Relaxed point defects in Li2Ga4Mg5Te12 (P1)

Each is one defect in a periodic cell, named by the atoms that it adds and removes. Nearby atoms may have rearranged, and its site needn't be the most stable one. Unless it was free, the lattice is the bulk crystal's, which may come from another functional.

Ga in place of one Te atom (Ga13Li6Mg15Te35, charge -1), relaxed in r2SCAN:
69
Lattice="-6.0047 5.3809 8.3253 7.1695 9.3527 0.1563 -10.1099 13.1235 -8.1871" pbc="T T T"
Te -8.011 16.48 -6.898
Te -2.331 19.117 -6.109
Te -5.912 20.661 -5.819
Te -6.995 12.97 -5.216
Mg -3.038 16.569 -5.217
Mg -6.969 18.199 -4.974
Te -10.876 14.933 -4.581
Te -0.743 15.174 -4.413
Ga -8.056 10.765 -4.335
Mg -1.884 12.817 -3.528
Mg -4.994 22.039 -3.548
Te -5.082 16.91 -3.411
Te -6.116 9.324 -3.164
Te -9.091 18.435 -3.103
Mg -5.856 14.262 -3.031
Te 0.249 11.274 -2.398
Ga -10.157 16.029 -2.259
Ga 0.138 16.276 -2.256
Te -2.8 20.623 -2.319
Te -7.108 22.108 -1.757
Li -0.831 8.888 -1.654
Te -3.87 12.897 -1.639
Li -3.728 18.208 -1.542
Li -13.685 17.7 -1.354
Te -7.84 14.945 -1.228
Li -5.423 10.828 -1.018
Te 2.097 14.987 -0.983
Li -8.346 19.894 -0.967
Li 4.91 10.686 -0.86
Te 1.165 7.441 -0.539
Ga -9.094 12.82 -0.498
Te -1.739 16.789 -0.404
Ga 1.066 12.661 -0.276
Ga -11.682 16.238 -0.337
Ga -12.068 21.771 -0.279
Mg -6.615 24.042 0.103
Mg 0.049 4.968 0.367
Mg -2.861 14.328 0.482
Te 2.954 11.187 0.931
Te -7.33 11.251 0.866
Te -11.16 13.714 0.914
Te -10.14 20.408 0.949
Ga -10.907 17.771 1.436
Te -0.849 12.705 1.472
Ga 2.044 8.741 1.649
Ga -0.857 18.1 1.762
Te -2.147 5.732 1.93
Te -5.03 15.064 2.073
Te -5.881 7.525 2.381
Te -8.639 16.923 2.515
Mg -3.015 3.287 2.996
Te -0.164 9.111 3.04
Mg -6.07 12.652 3.058
Te -3.001 18.48 3.24
Mg -9.935 14.621 3.279
Mg 0.227 14.418 3.382
Te -3.882 11.102 3.864
Ga -0.899 6.732 3.986
Ga -3.843 16.118 4.12
Mg -4.973 8.704 4.753
Te -8.218 13.02 4.759
Te 2.054 13.034 4.941
Mg 1.011 10.459 5.202
Mg -9.04 10.433 5.319
Te -1.93 14.664 5.279
Te -2.805 7.137 5.864
Ga -2.953 12.267 5.981
Te -7.039 8.968 6.555
Te -0.96 10.982 7.162

Ga in place of one Te atom (Ga13Li6Mg15Te35, charge -3), relaxed in r2SCAN:
69
Lattice="-6.0047 5.3809 8.3253 7.1695 9.3527 0.1563 -10.1099 13.1235 -8.1871" pbc="T T T"
Te -8.256 16.66 -6.894
Te -2.043 18.997 -6.172
Te -5.9 20.657 -5.726
Mg -3.06 16.575 -5.164
Te -7.148 13.029 -5.099
Mg -7.088 18.248 -4.928
Te -11.074 15.002 -4.398
Te -0.85 15.067 -4.429
Ga -8.013 10.664 -4.257
Mg -1.964 12.704 -3.542
Te -5.14 16.95 -3.397
Mg -5.01 21.963 -3.435
Te -6.081 9.223 -3.134
Te -9.154 18.537 -3.04
Mg -5.979 14.36 -2.885
Te 0.185 11.193 -2.427
Ga -10.043 16.161 -2.321
Te -2.765 20.532 -2.297
Ga 0.076 16.145 -2.249
Te -3.962 12.899 -1.659
Li -13.901 18.142 -1.614
Te -7.012 22.202 -1.558
Li -0.843 8.845 -1.537
Li -3.613 18.069 -1.49
Te 2.154 14.871 -1.189
Li 4.817 10.898 -1.121
Te -8.072 14.887 -1.067
Li -5.325 10.703 -0.951
Li -8.459 20.052 -0.945
Te 1.225 7.457 -0.579
Te -11.919 16.71 -0.45
Ga 1.081 12.62 -0.357
Ga -9.018 12.534 -0.306
Te -1.599 16.74 -0.343
Ga -12.288 21.971 -0.249
Mg -0.276 5.135 0.14
Mg -2.841 14.361 0.433
Mg -5.892 23.606 0.536
Te -7.184 11.073 0.933
Te 3.003 11.188 0.883
Te -10.282 20.523 0.984
Te -11.033 12.646 1.348
Te -0.746 12.842 1.453
Ga 2.069 8.772 1.613
Ga -11.03 18.044 1.703
Ga -2.401 5.602 1.754
Te -5.076 15.084 1.984
Te -4.641 7.197 2.08
Ga -0.524 17.726 2.245
Te -8.89 16.811 2.468
Mg -3.219 3.428 3.009
Mg -6.027 12.658 2.98
Te -0.016 9.114 3.125
Mg 0.521 14.733 3.143
Te -3.201 18.505 3.07
Mg -9.986 14.358 3.264
Ga -1.141 6.596 3.667
Te -3.776 11.218 3.762
Ga -3.878 16.199 4.024
Mg -4.747 8.7 4.437
Te -8.123 13.026 4.781
Mg -9.062 10.397 5.021
Te 1.861 13.079 4.98
Te -1.846 14.79 5.044
Mg 1.026 10.463 5.328
Te -2.756 7.376 5.868
Ga -2.881 12.416 5.892
Te -6.932 9.003 6.165
Te -0.962 11.084 7.238

Ga in place of one Te atom (Ga13Li6Mg15Te35, charge +2, atomic moments summing to 0.6 μB), relaxed in r2SCAN:
69
Lattice="-6.0047 5.3809 8.3253 7.1695 9.3527 0.1563 -10.1099 13.1235 -8.1871" pbc="T T T"
Te -8.134 16.501 -6.899
Te -2.141 19.114 -6.265
Te -5.929 20.696 -5.715
Te -7.223 13.033 -5.214
Mg -3.231 16.733 -5.174
Mg -7.063 18.245 -5.025
Te -0.814 15.32 -4.644
Te -11.066 14.872 -4.443
Ga -8.066 10.68 -4.329
Mg -1.787 12.854 -3.725
Te -5.208 17.025 -3.356
Mg -5.099 21.907 -3.351
Te -6.071 9.36 -3.19
Mg -5.82 14.349 -3.119
Te -9.157 18.475 -3.083
Te 0.269 11.317 -2.565
Ga -9.962 16.042 -2.465
Ga 0.178 16.295 -2.372
Te -2.804 20.506 -2.319
Te -3.819 12.928 -1.874
Li -0.819 9.008 -1.593
Li -14.148 18.119 -1.442
Li -3.818 18.151 -1.371
Te -7.045 21.987 -1.401
Te -7.869 14.878 -1.243
Te 2.108 14.99 -1.142
Li 4.867 10.745 -0.996
Li -5.223 10.802 -1.015
Li -8.35 19.739 -0.855
Te 1.176 7.521 -0.532
Ga -8.937 12.598 -0.55
Te -1.694 16.745 -0.53
Ga 1.051 12.681 -0.391
Ga -12.219 21.889 -0.307
Ga -10.881 16.132 -0.04
Mg 0.006 5.058 0.274
Mg -2.846 14.293 0.356
Te -7.186 11.184 0.837
Te 2.957 11.226 0.845
Te -10.256 20.489 0.935
Te -10.897 13.599 1.02
Mg -6.459 22.473 1.24
Te -0.861 12.648 1.35
Ga 2.065 8.808 1.646
Ga -0.784 18.005 1.666
Ga -11.051 18.075 1.718
Te -2.159 5.778 1.9
Te -5.047 15.101 1.916
Te -5.833 7.438 2.308
Te -8.75 16.94 2.293
Mg -3.104 3.354 2.906
Mg -5.989 12.709 3.034
Te -2.952 18.487 3.078
Te -0.051 9.167 3.187
Mg 0.225 14.328 3.31
Mg -9.806 14.598 3.418
Te -3.822 11.148 3.813
Ga -0.96 6.808 3.946
Ga -3.818 16.133 3.965
Mg -5.019 8.78 4.628
Te -8.091 13.035 4.8
Te 2.043 12.947 4.93
Mg -9.005 10.428 5.184
Te -1.936 14.688 5.168
Mg 1.081 10.388 5.478
Te -2.85 7.256 5.817
Ga -2.968 12.327 5.951
Te -7.033 9.005 6.481
Te -1.009 11.06 7.254

Ga in place of one Te atom (Ga13Li6Mg15Te35, charge +4, atomic moments summing to 0.5 μB), loosely relaxed in r2SCAN:
69
Lattice="-6.0047 5.3809 8.3253 7.1695 9.3527 0.1563 -10.1099 13.1235 -8.1871" pbc="T T T"
Te -7.952 16.51 -6.874
Te -2.106 18.898 -6.187
Te -5.715 20.725 -5.787
Te -7.43 12.822 -5.487
Mg -3.128 16.501 -5.506
Mg -6.894 18.337 -5.08
Te -10.859 15.057 -4.404
Ga -8.124 10.578 -4.252
Te -1.064 14.957 -4.202
Mg -7.799 15.099 -4.057
Te -5.132 16.274 -3.563
Mg -4.947 22.044 -3.466
Ga -3.454 13.979 -3.237
Te -9.007 18.475 -3.112
Te -6.149 9.269 -3.016
Te 0.301 11.228 -2.356
Te -2.851 20.499 -2.316
Ga -10.124 16.198 -2.177
Ga 0.082 16.251 -2.168
Li -3.912 18.031 -1.808
Te -6.924 22.249 -1.592
Li -0.816 8.906 -1.379
Li -14.026 18.168 -1.423
Te -8.063 14.887 -1.163
Li -8.11 19.964 -1.067
Te 2.066 15.032 -0.958
Li 5.011 10.751 -0.851
Te 1.29 7.469 -0.496
Ga -9.137 12.586 -0.4
Te -11.947 16.691 -0.409
Te -1.869 16.896 -0.419
Ga -12.078 21.832 -0.401
Ga 1.07 12.688 -0.265
Li -5.579 8.984 -0.142
Mg 0.074 5.039 0.332
Mg -5.893 23.546 0.585
Te -10.114 20.356 0.704
Te -7.138 11.222 0.802
Te 3 11.244 0.903
Mg -2.711 14.661 0.916
Te -0.963 12.639 1.364
Te -10.99 12.66 1.436
Ga -11.111 18.113 1.644
Ga 2.192 8.769 1.662
Ga -1.006 18.273 1.809
Te -2.094 5.862 1.877
Te -5.106 15.203 2.253
Te -6.057 7.586 2.357
Mg -2.998 3.434 2.892
Te 0.049 9.185 3.12
Mg -6.1 12.631 3.139
Mg 0.27 14.318 3.28
Te -9.256 17.164 3.281
Mg -10.051 14.318 3.44
Mg -6.336 17.627 3.432
Te -3.108 18.475 3.408
Te -3.784 11.238 3.786
Ga -0.846 6.849 3.924
Ga -3.657 16.039 4.371
Mg -4.957 8.881 4.626
Te -8.116 13.108 4.929
Te 2.129 13.087 4.866
Mg 1.157 10.532 5.34
Te -1.73 14.605 5.321
Mg -8.973 10.525 5.398
Te -2.807 7.316 5.714
Ga -2.883 12.263 5.993
Te -6.953 9.021 6.517
Te -0.899 11.02 7.23

Ga in place of one Te atom (Ga13Li6Mg15Te35, charge -2, atomic moments summing to 0.4 μB), relaxed in r2SCAN:
69
Lattice="-6.0047 5.3809 8.3253 7.1695 9.3527 0.1563 -10.1099 13.1235 -8.1871" pbc="T T T"
Te -8.213 16.653 -6.875
Te -2.058 19.002 -6.172
Te -5.881 20.665 -5.738
Te -7.16 13.038 -5.108
Mg -3.054 16.585 -5.143
Mg -7.062 18.256 -4.901
Te -11.034 15.053 -4.416
Te -0.846 15.06 -4.45
Ga -8.021 10.673 -4.265
Mg -1.999 12.718 -3.557
Te -5.139 16.942 -3.38
Mg -4.993 22 -3.449
Te -6.095 9.226 -3.147
Te -9.113 18.549 -2.98
Mg -5.994 14.352 -2.881
Te 0.165 11.217 -2.446
Ga -10.047 16.174 -2.283
Ga 0.063 16.157 -2.279
Te -2.774 20.544 -2.308
Te -3.982 12.883 -1.661
Li -0.827 8.873 -1.578
Li -13.913 18.144 -1.594
Te -7.003 22.226 -1.576
Li -3.658 18.099 -1.469
Te 2.14 14.892 -1.192
Li 4.84 10.865 -1.117
Li -5.333 10.682 -0.959
Te -8.077 14.885 -1.048
Li -8.379 20.051 -0.885
Te 1.222 7.465 -0.577
Ga 1.05 12.647 -0.385
Te -11.933 16.715 -0.444
Te -1.633 16.737 -0.384
Ga -9.046 12.533 -0.311
Ga -12.226 21.97 -0.214
Mg -0.199 5.044 0.115
Mg -2.868 14.359 0.41
Mg -5.9 23.602 0.552
Te 2.985 11.191 0.835
Te -7.196 11.07 0.917
Te -10.256 20.526 0.993
Te -11.044 12.629 1.357
Te -0.769 12.833 1.437
Ga 2.089 8.761 1.626
Ga -11.036 18.047 1.708
Ga -2.278 5.728 1.827
Te -5.094 15.081 1.973
Te -4.647 7.1 2.135
Ga -0.568 17.745 2.16
Te -8.891 16.815 2.451
Mg -3.209 3.337 2.952
Mg -6.053 12.662 2.968
Te -0.032 9.119 3.1
Te -3.19 18.485 3.059
Mg 0.47 14.675 3.164
Mg -9.991 14.364 3.255
Ga -1.075 6.655 3.832
Te -3.795 11.208 3.75
Ga -3.911 16.193 4.014
Mg -4.748 8.686 4.439
Te -8.13 13.025 4.783
Te 1.928 13.064 4.934
Mg -9.077 10.403 5.014
Te -1.904 14.757 5.075
Mg 1.037 10.465 5.318
Te -2.758 7.393 5.906
Ga -2.901 12.37 5.883
Te -6.944 8.987 6.156
Te -0.963 11.107 7.219

Ga in place of one Li atom (Ga13Li5Mg15Te36, charge +2), relaxed in r2SCAN:
69
Lattice="-6.0047 5.3809 8.3253 7.1695 9.3527 0.1563 -10.1099 13.1235 -8.1871" pbc="T T T"
Te -8.064 16.491 -6.88
Te -2.102 19.04 -6.213
Te -5.834 20.68 -5.826
Te -7.199 13.042 -5.143
Mg -3.008 16.615 -5.131
Mg -6.921 18.233 -5.014
Te -10.954 14.96 -4.54
Te -0.8 15.08 -4.445
Ga -8.008 10.652 -4.308
Mg -2.001 12.737 -3.598
Mg -4.949 21.945 -3.509
Te -5.125 16.929 -3.397
Te -6.091 9.238 -3.164
Te -9.048 18.528 -3.078
Mg -5.985 14.341 -2.916
Te 0.196 11.275 -2.458
Ga -9.952 16.095 -2.467
Te -2.766 20.528 -2.358
Ga 0.079 16.205 -2.283
Ga -13.477 18.016 -1.988
Te -3.973 12.895 -1.689
Li -0.846 8.926 -1.592
Te -6.952 22.131 -1.625
Li -3.81 18.188 -1.447
Te -8.071 14.91 -1.071
Li -5.241 10.652 -1.002
Te 2.073 14.984 -1.02
Li 4.933 10.655 -0.878
Li -8.17 19.873 -0.856
Te 1.203 7.499 -0.538
Te -11.866 16.664 -0.503
Ga -9.135 12.582 -0.411
Ga 1 12.688 -0.356
Te -1.775 16.743 -0.437
Ga -12.088 21.877 -0.176
Mg 0.077 5.038 0.269
Mg -2.915 14.288 0.451
Mg -6.005 23.508 0.552
Te -7.194 11.178 0.8
Te 2.937 11.224 0.85
Te -10.132 20.472 0.932
Te -11.059 12.647 1.317
Te -0.851 12.695 1.471
Ga 2.136 8.778 1.625
Ga -0.875 18.093 1.689
Ga -11.016 18.125 1.82
Te -2.107 5.845 1.86
Te -5.09 15.07 2.034
Te -5.859 7.555 2.295
Te -8.902 16.794 2.399
Mg -2.968 3.353 2.739
Mg -6.051 12.641 3.033
Te -0.023 9.205 3.101
Te -3.007 18.468 3.188
Mg -9.981 14.328 3.253
Mg 0.083 14.581 3.269
Te -3.828 11.111 3.832
Ga -0.787 6.802 3.853
Ga -3.885 16.138 4.064
Mg -5.199 8.858 4.635
Te -8.129 13.003 4.803
Te 2.101 13.101 4.836
Mg -9.077 10.442 5.267
Te -1.95 14.695 5.251
Mg 1.104 10.374 5.408
Te -2.805 7.376 5.725
Ga -2.963 12.314 5.944
Te -7.096 8.974 6.567
Te -0.966 11.031 7.185

Ga in place of one Li atom (Ga13Li5Mg15Te36, charge +1, atomic moments summing to 0.6 μB), relaxed in r2SCAN:
69
Lattice="-6.0047 5.3809 8.3253 7.1695 9.3527 0.1563 -10.1099 13.1235 -8.1871" pbc="T T T"
Te -8.069 16.509 -6.86
Te -2.099 19.025 -6.204
Te -5.841 20.68 -5.798
Te -7.196 13.042 -5.143
Mg -3.036 16.611 -5.136
Mg -6.968 18.25 -4.975
Te -11.001 15.011 -4.449
Te -0.818 15.088 -4.425
Ga -8.019 10.664 -4.309
Mg -1.995 12.729 -3.595
Mg -4.97 21.972 -3.486
Te -5.139 16.937 -3.386
Te -6.096 9.245 -3.161
Te -9.095 18.536 -3.053
Mg -5.986 14.337 -2.931
Ga -13.007 17.842 -2.57
Te 0.199 11.265 -2.467
Te -2.772 20.541 -2.352
Ga -9.988 16.105 -2.33
Ga 0.078 16.213 -2.274
Te -3.974 12.895 -1.697
Li -0.826 8.914 -1.591
Te -6.975 22.134 -1.603
Li -3.812 18.199 -1.452
Te -8.027 14.885 -1.055
Li -5.252 10.662 -1.001
Te 2.071 14.979 -1.024
Li 4.999 10.645 -0.912
Li -8.225 19.893 -0.861
Te 1.209 7.484 -0.534
Te -11.881 16.658 -0.452
Ga -9.125 12.582 -0.398
Ga 1.02 12.665 -0.362
Te -1.778 16.757 -0.429
Ga -12.115 21.886 -0.2
Mg 0.051 5.038 0.311
Mg -2.916 14.297 0.431
Mg -5.987 23.532 0.544
Te -7.188 11.166 0.817
Te 2.986 11.222 0.819
Te -10.158 20.478 0.947
Te -11.057 12.638 1.323
Te -0.873 12.678 1.412
Ga 2.147 8.792 1.612
Ga -0.873 18.083 1.717
Ga -11.033 18.096 1.77
Te -2.129 5.847 1.896
Te -5.085 15.076 2.023
Te -5.879 7.532 2.325
Te -8.903 16.8 2.415
Mg -3.084 3.369 2.826
Mg -6.053 12.654 3.038
Te -0.002 9.216 3.08
Mg -9.989 14.341 3.246
Te -3.011 18.462 3.203
Mg 0.113 14.499 3.256
Te -3.839 11.128 3.825
Ga -0.853 6.866 3.912
Ga -3.877 16.122 4.065
Mg -5.137 8.836 4.655
Te -8.138 13.018 4.804
Te 1.963 13.073 4.872
Te -1.946 14.685 5.227
Mg -9.067 10.448 5.272
Mg 1.105 10.407 5.381
Te -2.803 7.411 5.75
Ga -2.949 12.304 5.947
Te -7.076 9.003 6.558
Te -0.96 11.042 7.198

Ga in place of one Mg atom (Ga13Li6Mg14Te36, charge -1), relaxed in r2SCAN:
69
Lattice="-6.0047 5.3809 8.3253 7.1695 9.3527 0.1563 -10.1099 13.1235 -8.1871" pbc="T T T"
Te -8.073 16.233 -6.994
Te -2.027 18.978 -6.255
Te -5.297 21.355 -6.285
Ga -7.084 18.575 -5.452
Mg -3.128 16.596 -5.252
Te -7.147 13.018 -5.16
Te -10.925 15.137 -4.428
Te -0.908 15.104 -4.407
Ga -8.001 10.669 -4.349
Te -5.299 17.054 -3.648
Mg -4.879 22.084 -3.643
Mg -2.036 12.728 -3.545
Te -6.099 9.24 -3.162
Te -8.989 18.485 -3.116
Mg -6.065 14.483 -2.989
Te 0.152 11.267 -2.394
Te -2.762 20.564 -2.407
Ga -10.055 16.227 -2.265
Ga 0.025 16.238 -2.276
Te -4.064 13.027 -1.708
Li -3.829 18.154 -1.725
Te -6.861 22.172 -1.708
Li -0.699 8.813 -1.569
Li -13.95 18.16 -1.506
Li -5.294 10.755 -1.05
Te -8.072 14.911 -1.044
Te 2.007 15.01 -1.036
Li -8.228 19.992 -1.012
Li 5.067 10.39 -0.458
Te 1.292 7.369 -0.444
Ga -9.116 12.582 -0.414
Te -11.946 16.7 -0.439
Te -1.84 16.813 -0.434
Ga 0.938 12.73 -0.296
Ga -12.138 21.754 -0.347
Mg 0.087 4.865 0.311
Mg -2.974 14.359 0.451
Mg -5.871 23.554 0.482
Te -7.19 11.145 0.833
Te 2.884 11.384 0.852
Te -10.13 20.395 0.861
Te -11.034 12.575 1.335
Te -0.988 12.724 1.439
Ga 2.335 8.841 1.588
Ga -11.007 17.994 1.694
Ga -0.894 18.063 1.755
Te -2.056 5.798 1.869
Te -5.092 15.072 2.134
Te -5.94 7.464 2.372
Te -8.898 16.742 2.509
Mg -3.089 3.417 2.937
Te 0.182 9.099 3.101
Mg -6.052 12.618 3.075
Mg -9.971 14.27 3.278
Te -3.02 18.435 3.275
Mg 0.096 14.395 3.392
Ga -0.789 6.765 3.927
Te -3.855 11.104 3.866
Ga -3.863 16.093 4.19
Mg -5.057 8.749 4.701
Te -8.129 12.935 4.866
Te 2.006 13.09 4.908
Mg -9.041 10.349 5.371
Mg 1.159 10.484 5.352
Te -1.946 14.676 5.392
Te -2.763 7.299 5.67
Ga -2.911 12.249 5.994
Te -7.076 8.804 6.575
Te -0.931 10.946 7.214

Ga in place of one Mg atom (Ga25Li12Mg29Te72, charge +1), relaxed in r2SCAN:
138
Lattice="14.2976 5.515 8.4415 10.1099 -13.1235 8.1871 16.1559 -5.3139 -8.2673" pbc="T T T"
Te 19.11 -5.401 -5.276
Ga 18.225 -7.749 -4.48
Te 15.239 -3.528 -4.51
Ga 14.138 -5.774 -3.698
Te 20.116 -9.171 -3.268
Mg 10.098 -4.142 -3.099
Mg 20.272 -4.104 -3.042
Te 16.217 -7.212 -2.648
Ga 19.164 -11.575 -2.527
Ga 6.065 -2.358 -2.482
Ga 16.185 -2.315 -2.359
Te 12.226 -5.603 -1.905
Te 22.276 -5.53 -1.769
Li 25.463 -9.53 -1.69
Te 21.172 -12.794 -1.287
Te 8.063 -3.602 -1.222
Te 18.191 -3.556 -1.179
Li 21.013 -7.779 -1.111
Te 17.316 -11.014 -0.676
Te 4.213 -1.816 -0.629
Ga 17.094 -5.836 -0.475
Te 14.337 -1.738 -0.546
Ga 27.307 -5.782 -0.434
Te 24.564 -1.668 -0.448
Mg 26.349 -13.416 0.222
Mg 13.233 -4.186 0.315
Mg 23.364 -4.131 0.351
Te 19.052 -7.275 0.68
Te 29.241 -7.215 0.779
Te 28.351 -15.05 1.214
Te 15.197 -5.859 1.275
Te 25.399 -5.743 1.321
Ga 18.24 -9.724 1.492
Ga 28.395 -9.661 1.547
Ga 5.119 -0.491 1.518
Ga 15.269 -0.411 1.619
Ga 25.443 -0.301 1.678
Te 24.188 -12.688 1.845
Te 11.028 -3.414 1.839
Te 21.187 -3.326 1.913
Te 31.314 -3.281 1.936
Te 20.379 -10.942 2.264
Te 30.524 -10.887 2.33
Te 7.238 -1.721 2.314
Te 17.391 -1.669 2.359
Te 27.63 -1.515 2.535
Mg 23.149 -15.066 2.839
Mg 10.055 -5.832 2.88
Mg 20.207 -5.76 2.921
Te 16.101 -9.327 2.973
Te 26.241 -9.271 3.022
Mg 30.369 -5.71 2.987
Mg 19.252 -13.382 3.055
Mg 29.426 -13.335 3.119
Mg 6.111 -4.164 3.089
Te 13.106 -0.032 3.075
Te 23.292 0.03 3.141
Mg 16.278 -4.108 3.172
Mg 26.454 -4.05 3.249
Te 12.27 -7.332 3.664
Te 22.423 -7.268 3.703
Ga 15.225 -11.672 3.821
Te 32.58 -7.208 3.773
Te 9.29 1.962 3.781
Te 19.454 2.019 3.823
Ga 25.365 -11.609 3.888
Ga 12.25 -2.39 3.906
Ga 22.396 -2.325 3.975
Mg 11.092 -9.689 4.501
Te 21.111 -14.703 4.638
Mg 21.238 -9.616 4.565
Mg 31.39 -9.557 4.623
Te 7.967 -5.477 4.65
Mg 8.111 -0.398 4.609
Te 31.27 -14.641 4.709
Te 18.136 -5.431 4.716
Mg 18.263 -0.334 4.656
Te 28.3 -5.374 4.786
Te 17.153 -13.093 4.984
Te 27.273 -13.09 5.021
Mg 7.079 -8.059 5.123
Te 14.159 -3.817 5.079
Te 24.318 -3.756 5.124
Mg 17.231 -8.006 5.203
Mg 27.38 -7.957 5.253
Mg 14.255 1.293 5.306
Te 13.299 -11.142 5.622
Te 23.447 -11.074 5.686
Te 33.615 -11.002 5.73
Te 10.325 -1.853 5.713
Ga 13.175 -6.205 5.809
Te 20.478 -1.783 5.772
Ga 23.323 -6.152 5.86
Ga 10.216 3.097 5.911
Te 9.093 -9.493 6.379
Te 19.247 -9.44 6.449
Te 29.391 -9.393 6.506
Te 16.267 -0.162 6.537
Li 22.429 -13.424 6.57
Li 32.632 -13.374 6.631
Li 19.464 -4.149 6.642
Li 29.556 -4.089 6.742
Li 18.003 -11.687 7.148
Te 15.167 -7.437 7.06
Te 25.324 -7.371 7.105
Li 28.149 -11.657 7.185
Li 38.323 -11.547 7.235
Li 15.028 -2.413 7.241
Te 12.197 1.864 7.18
Li 25.207 -2.37 7.266
Ga 14.118 -9.755 7.737
Te 11.323 -5.642 7.655
Te 21.484 -5.579 7.71
Ga 24.267 -9.682 7.805
Ga 34.406 -9.59 7.837
Ga 21.302 -0.402 7.893
Mg 20.331 -8.038 8.565
Mg 30.47 -7.97 8.616
Mg 17.361 1.238 8.645
Te 16.064 -11.167 8.957
Te 26.222 -11.11 9.002
Te 36.386 -11.019 9.048
Te 23.271 -1.814 9.08
Te 22.345 -9.676 9.537
Te 32.502 -9.598 9.588
Te 19.375 -0.394 9.625
Ga 22.413 -4.268 9.86
Te 18.16 -7.234 10.144
Te 28.309 -7.175 10.207
Te 24.534 -5.501 10.644
Mg 17.188 -9.653 11.174
Mg 27.345 -9.599 11.227
Te 20.26 -3.866 11.331
Mg 23.413 -7.945 11.435
Ga 19.385 -6.211 12.188
Te 25.263 -9.26 13.007
Te 21.3 -7.645 13.358
Li 26.596 -7.992 14.931
